Relaxed structures from a DFT study of an adlayer of acac on Ni/Si-terminated NiSi(111)

They can include metastable forms and reference structures, such as a clean host or a free molecule. Learned potentials proposed many of the starting structures, and made any amorphous part.

A slab (C30H42Ni42O12Si48), relaxed in rev-vdW-DF2 with the first 51 atoms held:
174
Lattice="12.2077 0 0 -3.6401 9.4845 0 0 0 30" pbc="T T F"
Si 10.925 0.632 6
Si 5.643 3.794 6
Si 0.36 6.955 6
Ni 10.224 2.833 6.214
Ni 4.942 5.995 6.214
Ni -0.341 9.156 6.214
Si 5.426 0.475 6.349
Si 0.144 3.637 6.349
Si 7.069 6.798 6.349
Si 1.746 1.488 6.425
Si 8.671 4.65 6.425
Si 3.389 7.811 6.425
Ni 3.874 2.291 6.56
Ni -1.409 5.453 6.56
Ni 5.516 8.614 6.56
Si 8.455 1.331 6.774
Si 3.172 4.492 6.774
Si -2.11 7.654 6.774
Ni 6.365 2.25 7.511
Ni 1.083 5.412 7.511
Ni 8.008 8.573 7.511
Ni -0.119 1.743 7.78
Ni 6.806 4.905 7.78
Ni 1.523 8.066 7.78
Si 9.998 2.662 8.517
Si 4.716 5.824 8.517
Si -0.567 8.985 8.517
Ni 2.372 1.702 8.731
Ni 9.297 4.863 8.731
Ni 4.015 8.025 8.731
Si 6.102 0.357 8.942
Si 4.499 2.505 8.866
Si 0.82 3.518 8.942
Si -0.783 5.667 8.866
Si 7.745 6.68 8.942
Si 6.142 8.828 8.866
Ni 8.229 1.16 9.077
Ni 2.947 4.321 9.077
Ni -2.336 7.483 9.077
Si 0.603 0.2 9.291
Si 7.528 3.361 9.291
Si 2.246 6.522 9.291
Ni 10.721 1.119 10.028
Ni 5.438 4.28 10.028
Ni 0.156 7.441 10.028
Ni 4.236 0.612 10.296
Ni -1.046 3.773 10.296
Ni 5.879 6.934 10.296
Si 2.147 1.531 11.033
Si 9.072 4.692 11.033
Si 3.789 7.854 11.033
Ni 1.44 3.738 11.157
Ni 8.332 6.899 11.219
Ni 6.739 0.567 11.442
Si 5.181 2.389 11.399
Si 3.552 4.533 11.362
Si 6.825 8.706 11.442
Si 8.9 1.251 11.52
Si -0.124 5.555 11.514
Si -1.725 7.58 11.491
Ni 0.402 0 11.594
Ni 7.336 3.155 11.657
Si 6.678 5.381 11.685
Ni 2.047 6.349 11.664
Si 1.314 8.527 11.672
Si -0.331 2.21 11.774
Ni 9.773 3.094 12.544
Ni -0.844 9.415 12.49
Ni 4.584 6.215 12.577
Ni 3.29 2.6 12.758
Ni -2.084 5.732 12.836
Ni 5.053 8.736 12.992
Si 1.198 3.422 13.424
Ni 5.738 2.467 13.63
Ni 7.619 8.505 13.595
Ni 0.497 5.673 13.68
Si 4.337 4.282 13.84
Ni 6.509 4.897 13.806
Ni 1.043 8.099 13.798
Si 2.916 9.442 13.784
Si 8.031 3.003 13.903
Si 4.133 0.818 14.008
Ni -0.574 1.934 13.992
Si 2.942 6.93 13.976
Si -2.592 9.473 13.955
Si -1.157 4.136 14.174
Si 6.071 7.072 14.291
Si 9.847 0.686 14.579
Si 9.155 6.994 14.586
O 8.258 1.642 14.995
Si -0.725 7.521 14.994
O 8.059 4.244 15.201
C 6.973 0.928 15.4
O 3.775 4.66 15.371
O 1.257 0.588 15.494
H 2.215 2.945 15.484
H 1.076 5.333 15.503
C 6.014 2.097 15.626
C 3.184 5.954 15.702
O 3.892 1.066 15.751
C 0.402 1.741 15.789
O -1.257 4.33 15.89
O 6.01 7.06 15.994
C 1.381 2.814 16.181
H 6.555 2.818 16.222
C 1.787 5.779 16.223
O 9.845 0.376 16.291
C 4.774 1.862 16.278
H 0.852 3.749 16.287
O 9.05 6.374 16.267
C 8.061 4.066 16.53
H 1.418 6.769 16.487
C 7.096 0.178 16.701
H 5.988 4.646 16.675
O -0.62 7.557 16.726
H 7.722 8.451 16.704
H 4.235 8.909 16.695
C 3.888 6.502 16.882
H -2.818 8.927 16.865
H 2.49 9.152 16.871
C -0.444 1.589 17
C 10.497 3.886 17.027
C 5.148 6.917 17.02
H 1.815 5.149 17.125
C 10.558 1.014 17.223
H 1.821 2.566 17.163
C 9.136 3.608 17.261
C 6.883 4.543 17.296
H 4.399 3.598 17.438
C 8.588 8.389 17.37
H 2.437 0.422 17.535
H 7.262 0.875 17.539
C 8.938 6.992 17.453
C 4.441 2.508 17.578
H 7.144 5.522 17.715
H 3.303 6.527 17.806
H 0.025 1.938 17.925
C -0.249 8.039 17.933
H 3.48 2.171 17.961
H 0.197 4.003 18.064
H 6.69 3.891 18.159
C -0.861 4.229 18.217
H 5.22 2.282 18.323
H 8.897 3.372 18.297
H -0.95 5.316 18.369
H 0.904 6.338 18.431
C 5.633 7.248 18.409
H 6.665 7.591 18.43
H 8.409 8.814 18.355
C -0.858 9.318 18.387
H 8.91 1.021 18.625
C 10.005 0.962 18.619
H 9.276 5.297 18.69
C 9.07 6.355 18.665
C 0.589 7.324 18.749
H 4.995 8.03 18.846
H 3.506 0.366 19.013
H -1.714 9.098 19.047
H 10.296 0.032 19.124
H -1.214 3.736 19.132
H 5.555 6.369 19.066
H 10.418 1.775 19.228
C 8.908 6.942 19.99
C 1.145 7.757 20.031
H 2.768 6.307 20.122
O 8.601 8.112 20.263
O 1.04 8.881 20.531
C 1.946 6.681 20.755
H 8.616 5.023 20.989
H 1.302 5.815 20.982
C 9.17 5.965 21.129
H -1.965 5.71 21.158
H 2.356 7.085 21.687
H 8.889 6.423 22.084

A slab (C30H42Ni42O12Si48), relaxed in rev-vdW-DF2 with the first 51 atoms held:
174
Lattice="12.2077 0 0 -3.6401 9.4845 0 0 0 30" pbc="T T F"
Si 10.925 0.632 6
Si 5.643 3.794 6
Si 0.36 6.955 6
Ni 10.224 2.833 6.214
Ni 4.942 5.995 6.214
Ni -0.341 9.156 6.214
Si 5.426 0.475 6.349
Si 0.144 3.637 6.349
Si 7.069 6.798 6.349
Si 1.746 1.488 6.425
Si 8.671 4.65 6.425
Si 3.389 7.811 6.425
Ni 3.874 2.291 6.56
Ni -1.409 5.453 6.56
Ni 5.516 8.614 6.56
Si 8.455 1.331 6.774
Si 3.172 4.492 6.774
Si -2.11 7.654 6.774
Ni 6.365 2.25 7.511
Ni 1.083 5.412 7.511
Ni 8.008 8.573 7.511
Ni -0.119 1.743 7.78
Ni 6.806 4.905 7.78
Ni 1.523 8.066 7.78
Si 9.998 2.662 8.517
Si 4.716 5.824 8.517
Si -0.567 8.985 8.517
Ni 2.372 1.702 8.731
Ni 9.297 4.863 8.731
Ni 4.015 8.025 8.731
Si 6.102 0.357 8.942
Si 4.499 2.505 8.866
Si 0.82 3.518 8.942
Si -0.783 5.667 8.866
Si 7.745 6.68 8.942
Si 6.142 8.828 8.866
Ni 8.229 1.16 9.077
Ni 2.947 4.321 9.077
Ni -2.336 7.483 9.077
Si 0.603 0.2 9.291
Si 7.528 3.361 9.291
Si 2.246 6.522 9.291
Ni 10.721 1.119 10.028
Ni 5.438 4.28 10.028
Ni 0.156 7.441 10.028
Ni 4.236 0.612 10.296
Ni -1.046 3.773 10.296
Ni 5.879 6.934 10.296
Si 2.147 1.531 11.033
Si 9.072 4.692 11.033
Si 3.789 7.854 11.033
Ni 1.44 3.738 11.156
Ni 8.333 6.899 11.22
Ni 6.74 0.567 11.442
Si 5.182 2.389 11.399
Si 3.552 4.533 11.362
Si 6.826 8.707 11.441
Si 8.9 1.251 11.52
Si -0.124 5.555 11.514
Si -1.725 7.58 11.491
Ni 0.402 0.001 11.596
Ni 7.336 3.155 11.657
Si 6.678 5.381 11.686
Ni 2.047 6.349 11.663
Si 1.314 8.527 11.671
Si -0.331 2.211 11.774
Ni 9.773 3.095 12.544
Ni -0.843 9.414 12.49
Ni 4.584 6.215 12.577
Ni 3.291 2.6 12.757
Ni -2.084 5.733 12.836
Ni 5.052 8.737 12.991
Si 1.198 3.423 13.423
Ni 5.739 2.468 13.63
Ni 7.617 8.507 13.595
Ni 0.498 5.674 13.68
Si 4.337 4.282 13.839
Ni 6.509 4.898 13.807
Ni 1.043 8.099 13.797
Si 2.916 9.442 13.783
Si 8.031 3.005 13.904
Si 4.134 0.819 14.007
Ni -0.574 1.936 13.992
Si 2.942 6.93 13.976
Si -2.59 9.465 13.956
Si -1.157 4.137 14.173
Si 6.069 7.073 14.292
Si 9.848 0.688 14.579
Si 9.15 6.991 14.583
O 8.258 1.642 14.994
Si -0.728 7.522 14.989
O 8.06 4.243 15.204
C 6.974 0.928 15.4
O 3.773 4.658 15.37
O 1.256 0.588 15.492
H 2.218 2.943 15.482
H 1.074 5.335 15.501
C 6.015 2.096 15.626
C 3.183 5.953 15.702
O 3.893 1.065 15.751
C 0.402 1.743 15.787
O -1.254 4.332 15.889
O 6.008 7.063 15.994
C 1.383 2.815 16.178
H 6.555 2.818 16.223
C 1.785 5.781 16.221
O 9.845 0.38 16.292
C 4.775 1.86 16.278
H 0.856 3.75 16.282
O 9.05 6.374 16.265
C 8.064 4.067 16.533
H 1.417 6.773 16.482
C 7.097 0.176 16.7
H 5.991 4.646 16.678
O -0.626 7.559 16.723
H 7.71 8.446 16.703
H 4.236 8.907 16.692
C 3.887 6.498 16.883
H -2.831 8.929 16.857
H 2.492 9.151 16.871
C -0.442 1.591 16.999
C 10.501 3.89 17.027
C 5.146 6.916 17.021
H 1.809 5.153 17.124
C 10.559 1.018 17.223
H 1.822 2.569 17.161
C 9.14 3.612 17.263
C 6.885 4.542 17.3
H 4.406 3.596 17.441
C 8.579 8.388 17.366
H 2.426 0.429 17.526
H 7.266 0.872 17.539
C 8.937 6.994 17.45
C 4.442 2.505 17.579
H 7.146 5.519 17.722
H 3.303 6.518 17.808
H 0.027 1.94 17.924
C -0.249 8.051 17.924
H 3.48 2.172 17.96
H 0.203 4.002 18.062
H 6.692 3.887 18.161
C -0.853 4.234 18.215
H 5.22 2.274 18.325
H 8.903 3.378 18.3
H -0.937 5.323 18.363
H 0.916 6.359 18.428
C 5.631 7.248 18.41
H 6.666 7.582 18.433
H 8.401 8.814 18.351
C -0.87 9.323 18.378
H 8.912 1.034 18.626
C 10.006 0.967 18.619
H 9.29 5.304 18.689
C 9.076 6.359 18.663
C 0.602 7.349 18.738
H 4.999 8.037 18.843
H 3.485 0.373 19.013
H -1.731 9.092 19.028
H 10.29 0.033 19.121
H -1.208 3.747 19.132
H 5.543 6.371 19.07
H 10.426 1.775 19.23
C 8.914 6.947 19.988
C 1.175 7.798 20.007
H 2.831 6.397 20.125
O 8.596 8.115 20.26
O 1.089 8.933 20.487
C 1.977 6.729 20.738
H 1.355 5.839 20.926
H 8.669 5.021 20.986
C 9.196 5.978 21.128
H -1.932 5.752 21.161
H 2.348 7.128 21.689
H 8.9 6.428 22.081

A slab (C30H42Ni42O12Si48), relaxed in rev-vdW-DF2 with the first 51 atoms held:
174
Lattice="12.2077 0 0 -3.6401 9.4845 0 0 0 30" pbc="T T F"
Si 10.925 0.632 6
Si 5.643 3.794 6
Si 0.36 6.955 6
Ni 10.224 2.833 6.214
Ni 4.942 5.995 6.214
Ni -0.341 9.156 6.214
Si 5.426 0.475 6.349
Si 0.144 3.637 6.349
Si 7.069 6.798 6.349
Si 1.746 1.488 6.425
Si 8.671 4.65 6.425
Si 3.389 7.811 6.425
Ni 3.874 2.291 6.56
Ni -1.409 5.453 6.56
Ni 5.516 8.614 6.56
Si 8.455 1.331 6.774
Si 3.172 4.492 6.774
Si -2.11 7.654 6.774
Ni 6.365 2.25 7.511
Ni 1.083 5.412 7.511
Ni 8.008 8.573 7.511
Ni -0.119 1.743 7.78
Ni 6.806 4.905 7.78
Ni 1.523 8.066 7.78
Si 9.998 2.662 8.517
Si 4.716 5.824 8.517
Si -0.567 8.985 8.517
Ni 2.372 1.702 8.731
Ni 9.297 4.863 8.731
Ni 4.015 8.025 8.731
Si 6.102 0.357 8.942
Si 4.499 2.505 8.866
Si 0.82 3.518 8.942
Si -0.783 5.667 8.866
Si 7.745 6.68 8.942
Si 6.142 8.828 8.866
Ni 8.229 1.16 9.077
Ni 2.947 4.321 9.077
Ni -2.336 7.483 9.077
Si 0.603 0.2 9.291
Si 7.528 3.361 9.291
Si 2.246 6.522 9.291
Ni 10.721 1.119 10.028
Ni 5.438 4.28 10.028
Ni 0.156 7.441 10.028
Ni 4.236 0.612 10.296
Ni -1.046 3.773 10.296
Ni 5.879 6.934 10.296
Si 2.147 1.531 11.033
Si 9.072 4.692 11.033
Si 3.789 7.854 11.033
Ni 1.441 3.738 11.156
Ni 8.332 6.899 11.22
Ni 6.74 0.567 11.441
Si 5.182 2.389 11.399
Si 3.552 4.533 11.362
Si 6.826 8.707 11.441
Si 8.9 1.251 11.52
Si -0.124 5.555 11.514
Si -1.725 7.58 11.49
Ni 0.402 0.001 11.597
Ni 7.336 3.155 11.657
Si 6.677 5.381 11.686
Ni 2.047 6.348 11.663
Si 1.315 8.527 11.671
Si -0.331 2.211 11.774
Ni 9.773 3.095 12.544
Ni -0.843 9.414 12.489
Ni 4.583 6.215 12.578
Ni 3.291 2.599 12.757
Ni -2.084 5.732 12.837
Ni 5.053 8.736 12.99
Si 1.198 3.423 13.423
Ni 5.738 2.467 13.63
Ni 7.617 8.505 13.595
Ni 0.497 5.673 13.68
Si 4.336 4.282 13.84
Ni 6.508 4.898 13.807
Ni 1.043 8.098 13.796
Si 2.916 9.441 13.782
Si 8.031 3.004 13.904
Si 4.134 0.818 14.007
Ni -0.574 1.935 13.991
Si 2.941 6.929 13.977
Si -2.59 9.462 13.956
Si -1.157 4.135 14.173
Si 6.068 7.072 14.292
Si 9.848 0.687 14.579
Si 9.149 6.989 14.583
O 8.258 1.64 14.993
Si -0.73 7.521 14.986
O 8.06 4.242 15.203
C 6.974 0.926 15.399
O 3.77 4.656 15.37
O 1.256 0.587 15.491
H 2.218 2.939 15.481
H 1.071 5.339 15.504
C 6.016 2.094 15.627
C 3.182 5.952 15.704
O 3.893 1.063 15.75
C 0.402 1.741 15.787
O -1.255 4.329 15.889
O 6.006 7.063 15.995
C 1.383 2.813 16.177
H 6.556 2.815 16.224
C 1.784 5.781 16.224
O 9.844 0.379 16.292
C 4.775 1.859 16.278
H 0.856 3.75 16.278
O 9.05 6.373 16.265
C 8.064 4.065 16.532
H 1.419 6.773 16.487
C 7.097 0.172 16.697
H 5.992 4.644 16.677
O -0.624 7.561 16.719
H 7.708 8.444 16.707
H 4.235 8.902 16.686
C 3.888 6.494 16.885
H -2.833 8.927 16.855
H 2.491 9.147 16.867
C -0.442 1.588 16.999
C 10.501 3.885 17.027
C 5.146 6.913 17.023
H 1.808 5.152 17.126
C 10.559 1.015 17.222
H 1.82 2.569 17.161
C 9.14 3.608 17.262
C 6.886 4.54 17.299
H 4.403 3.596 17.438
C 8.579 8.386 17.367
H 2.424 0.425 17.524
H 7.267 0.865 17.537
C 8.938 6.992 17.451
C 4.441 2.505 17.578
H 7.147 5.518 17.72
H 3.305 6.51 17.812
H 0.028 1.935 17.924
C -0.257 8.045 17.926
H 3.478 2.172 17.958
H 0.203 3.996 18.061
H 6.692 3.887 18.161
C -0.853 4.226 18.215
H 5.218 2.277 18.324
H 8.902 3.374 18.3
H -0.937 5.315 18.365
H 0.902 6.349 18.429
C 5.632 7.243 18.412
H 6.667 7.578 18.434
H 8.403 8.812 18.352
C -0.871 9.323 18.377
H 8.912 1.029 18.626
C 10.006 0.963 18.619
H 9.297 5.302 18.688
C 9.08 6.357 18.663
C 0.582 7.335 18.745
H 5.001 8.032 18.845
H 3.491 0.372 19.005
H -1.727 9.102 19.036
H 10.291 0.029 19.12
H -1.207 3.738 19.131
H 5.545 6.366 19.07
H 10.425 1.77 19.23
C 8.93 6.947 19.988
C 1.132 7.771 20.027
H 2.807 6.39 20.139
O 8.601 8.112 20.261
O 1.017 8.895 20.527
C 1.945 6.704 20.751
H 1.333 5.803 20.922
H 8.741 5.017 20.992
C 9.245 5.987 21.128
H -1.878 5.789 21.151
H 2.303 7.095 21.709
H 8.947 6.433 22.083

A slab (C30H42Ni42O12Si48), relaxed in rev-vdW-DF2 with the first 51 atoms held:
174
Lattice="12.2077 0 0 -3.6401 9.4845 0 0 0 30" pbc="T T F"
Si 10.925 0.632 6
Si 5.643 3.794 6
Si 0.36 6.955 6
Ni 10.224 2.833 6.214
Ni 4.942 5.995 6.214
Ni -0.341 9.156 6.214
Si 5.426 0.475 6.349
Si 0.144 3.637 6.349
Si 7.069 6.798 6.349
Si 1.746 1.488 6.425
Si 8.671 4.65 6.425
Si 3.389 7.811 6.425
Ni 3.874 2.291 6.56
Ni -1.409 5.453 6.56
Ni 5.516 8.614 6.56
Si 8.455 1.331 6.774
Si 3.172 4.492 6.774
Si -2.11 7.654 6.774
Ni 6.365 2.25 7.511
Ni 1.083 5.412 7.511
Ni 8.008 8.573 7.511
Ni -0.119 1.743 7.78
Ni 6.806 4.905 7.78
Ni 1.523 8.066 7.78
Si 9.998 2.662 8.517
Si 4.716 5.824 8.517
Si -0.567 8.985 8.517
Ni 2.372 1.702 8.731
Ni 9.297 4.863 8.731
Ni 4.015 8.025 8.731
Si 6.102 0.357 8.942
Si 4.499 2.505 8.866
Si 0.82 3.518 8.942
Si -0.783 5.667 8.866
Si 7.745 6.68 8.942
Si 6.142 8.828 8.866
Ni 8.229 1.16 9.077
Ni 2.947 4.321 9.077
Ni -2.336 7.483 9.077
Si 0.603 0.2 9.291
Si 7.528 3.361 9.291
Si 2.246 6.522 9.291
Ni 10.721 1.119 10.028
Ni 5.438 4.28 10.028
Ni 0.156 7.441 10.028
Ni 4.236 0.612 10.296
Ni -1.046 3.773 10.296
Ni 5.879 6.934 10.296
Si 2.147 1.531 11.033
Si 9.072 4.692 11.033
Si 3.789 7.854 11.033
Ni 1.44 3.738 11.157
Ni 8.333 6.899 11.22
Ni 6.74 0.567 11.442
Si 5.181 2.389 11.399
Si 3.552 4.533 11.362
Si 6.826 8.707 11.441
Si 8.9 1.251 11.52
Si -0.124 5.555 11.514
Si -1.725 7.58 11.491
Ni 0.402 0 11.595
Ni 7.336 3.155 11.657
Si 6.678 5.381 11.685
Ni 2.047 6.349 11.663
Si 1.314 8.527 11.672
Si -0.331 2.211 11.774
Ni 9.774 3.095 12.544
Ni -0.844 9.414 12.49
Ni 4.584 6.215 12.578
Ni 3.291 2.599 12.758
Ni -2.084 5.732 12.836
Ni 5.053 8.736 12.991
Si 1.198 3.422 13.424
Ni 5.739 2.467 13.63
Ni 7.619 8.504 13.594
Ni 0.498 5.673 13.68
Si 4.337 4.282 13.84
Ni 6.509 4.897 13.806
Ni 1.043 8.099 13.798
Si 2.917 9.441 13.783
Si 8.031 3.003 13.904
Si 4.134 0.818 14.008
Ni -0.574 1.935 13.992
Si 2.941 6.928 13.977
Si -2.591 9.47 13.955
Si -1.157 4.136 14.173
Si 6.07 7.072 14.291
Si 9.848 0.686 14.579
Si 9.156 6.992 14.585
O 8.258 1.641 14.994
Si -0.725 7.521 14.996
O 8.06 4.243 15.201
C 6.974 0.928 15.4
O 3.775 4.658 15.371
O 1.257 0.587 15.493
H 2.216 2.943 15.483
H 1.076 5.333 15.504
C 6.015 2.096 15.626
C 3.184 5.952 15.703
O 3.892 1.065 15.751
C 0.402 1.741 15.788
O -1.255 4.331 15.889
O 6.01 7.062 15.993
C 1.382 2.813 16.18
H 6.556 2.817 16.223
C 1.787 5.778 16.224
O 9.846 0.376 16.291
C 4.775 1.86 16.278
H 0.854 3.748 16.285
O 9.051 6.373 16.266
C 8.063 4.066 16.531
H 1.419 6.769 16.488
C 7.096 0.176 16.7
H 5.99 4.646 16.675
O -0.62 7.555 16.729
H 7.718 8.448 16.703
H 4.236 8.908 16.694
C 3.889 6.499 16.883
H -2.823 8.928 16.862
H 2.491 9.15 16.87
C -0.443 1.589 17
C 10.5 3.887 17.026
C 5.148 6.916 17.021
H 1.814 5.148 17.126
C 10.559 1.015 17.222
H 1.822 2.566 17.162
C 9.139 3.609 17.261
C 6.885 4.542 17.297
H 4.404 3.596 17.44
C 8.585 8.388 17.369
H 2.433 0.424 17.531
H 7.263 0.872 17.539
C 8.939 6.992 17.452
C 4.442 2.505 17.579
H 7.146 5.521 17.717
H 3.305 6.52 17.808
H 0.026 1.938 17.925
C -0.245 8.045 17.932
H 3.48 2.171 17.96
H 0.2 4 18.063
H 6.692 3.889 18.159
C -0.856 4.231 18.216
H 5.22 2.276 18.325
H 8.901 3.374 18.298
H -0.941 5.319 18.364
H 0.917 6.351 18.437
C 5.634 7.248 18.409
H 6.667 7.589 18.43
H 8.405 8.813 18.353
C -0.863 9.32 18.384
H 8.91 1.025 18.625
C 10.005 0.964 18.618
H 9.284 5.3 18.69
C 9.074 6.356 18.665
C 0.601 7.34 18.748
H 4.998 8.031 18.845
H 3.495 0.37 19.015
H -1.722 9.094 19.037
H 10.293 0.033 19.122
H -1.211 3.743 19.132
H 5.554 6.369 19.067
H 10.42 1.775 19.228
C 8.913 6.944 19.989
C 1.167 7.786 20.021
H 2.852 6.422 20.143
O 8.599 8.113 20.262
O 1.068 8.916 20.509
C 1.98 6.721 20.747
H 1.376 5.812 20.907
H 8.634 5.026 20.994
C 9.185 5.971 21.129
H -1.948 5.72 21.151
H 2.325 7.11 21.712
H 8.908 6.429 22.084
